Relaxed surfaces of ZrSc3N4 (Pm-3m)

Miller indices refer to the conventional cell with roughly a = 4.5 Å. A slab's termination, or an adsorbate's site, needn't be the most stable one. Unless it was free, the lattice is the bulk crystal's, which may come from another functional.

A (310) slab (32 N, 24 Sc and 8 Zr atoms), relaxed in r2SCAN with the first 20 atoms held:
64
Lattice="4.5162 0 0 0 14.2816 0 0 0 26.4253" pbc="T T F"
N 0 6.427 11.784
Sc 2.258 6.427 11.784
N 0 13.567 11.784
Sc 2.258 13.567 11.784
Sc 0 4.284 12.499
N 2.258 4.284 12.499
Zr 0 11.425 12.499
N 2.258 11.425 12.499
N 0 2.142 13.213
Sc 2.258 2.142 13.213
N 0 9.283 13.213
Sc 2.258 9.283 13.213
Sc 0 0 13.927
N 2.258 0 13.927
Zr 0 7.141 13.927
N 2.258 7.141 13.927
N 0 4.999 14.641
Sc 2.258 4.999 14.641
N 0 12.139 14.641
Sc 2.258 12.139 14.641
N 0 11.915 7.536
Sc 2.258 11.913 7.584
Sc 0 2.666 8.287
N 2.258 2.686 8.273
Zr 0 9.962 8.346
N 2.258 9.958 8.251
N 0 0.757 8.994
Sc 2.258 0.768 9.022
N 0 7.829 8.95
Sc 2.258 7.866 9.047
N 2.258 12.83 9.498
Sc 0 12.893 9.494
N 2.258 5.792 9.683
Zr 0 5.824 9.757
N 0 3.582 10.244
Sc 2.258 3.629 10.231
N 0 10.687 10.323
Sc 2.258 10.709 10.409
Zr 0 1.419 11.122
N 2.258 1.407 11.069
Sc 0 8.584 11.136
N 2.258 8.577 11.068
Zr 0 2.843 15.301
Sc 0 10.003 15.285
N 2.258 2.851 15.362
N 2.258 10.015 15.35
Sc 2.258 0.72 16.016
N 0 0.729 16.075
N 0 7.846 16.209
Sc 2.258 7.754 16.167
Sc 0 5.59 16.711
N 2.258 5.628 16.727
Zr 0 12.856 16.903
N 2.258 12.875 16.922
Sc 2.258 10.663 17.347
N 0 3.578 17.449
Sc 2.258 3.574 17.407
N 0 10.656 17.439
Sc 0 1.503 18.111
Zr 0 8.746 18.097
N 2.258 1.474 18.162
N 2.258 8.724 18.202
N 0 13.773 18.838
Sc 2.258 13.856 18.849

A (310) slab (32 N, 24 Sc and 8 Zr atoms), relaxed in r2SCAN with the first 24 atoms held:
64
Lattice="4.5162 0 0 0 14.2816 0 0 0 25.7112" pbc="T T F"
Sc 0 4.284 11.07
N 2.258 4.284 11.07
Zr 0 11.425 11.07
N 2.258 11.425 11.07
N 0 2.142 11.784
Sc 2.258 2.142 11.784
N 0 9.283 11.784
Sc 2.258 9.283 11.784
Sc 0 0 12.499
N 2.258 0 12.499
Zr 0 7.141 12.499
N 2.258 7.141 12.499
N 0 4.999 13.213
Sc 2.258 4.999 13.213
N 0 12.139 13.213
Sc 2.258 12.139 13.213
Zr 0 2.856 13.927
N 2.258 2.856 13.927
Sc 0 9.997 13.927
N 2.258 9.997 13.927
N 0 0.714 14.641
Sc 2.258 0.714 14.641
N 0 7.855 14.641
Sc 2.258 7.855 14.641
N 0 7.67 7.522
N 0 0.536 7.572
Sc 2.258 0.461 7.57
Sc 2.258 7.666 7.58
Zr 0 5.719 8.341
N 2.258 5.704 8.25
Sc 0 12.824 8.308
N 2.258 12.837 8.265
N 0 3.608 8.961
Sc 2.258 3.651 9.042
N 0 10.768 8.97
Sc 2.258 10.796 9.009
N 2.258 1.437 9.497
Zr 0 1.47 9.512
Sc 0 8.645 9.494
N 2.258 8.586 9.495
N 0 6.421 10.317
N 0 13.565 10.343
Sc 2.258 6.451 10.413
Sc 2.258 13.584 10.415
Sc 0 5.682 15.29
N 2.258 5.711 15.347
Zr 0 12.828 15.301
N 2.258 12.856 15.352
Sc 2.258 3.494 16.179
N 0 3.573 16.213
N 0 10.709 16.182
Sc 2.258 10.677 16.22
Sc 0 1.331 16.708
N 2.258 1.376 16.72
Zr 0 8.489 16.663
N 2.258 8.512 16.749
Sc 2.258 6.427 17.349
N 0 13.581 17.439
Sc 2.258 13.587 17.405
N 0 6.416 17.452
Zr 0 4.491 18.115
N 2.258 4.459 18.215
N 2.258 11.626 18.163
Sc 0 11.659 18.156
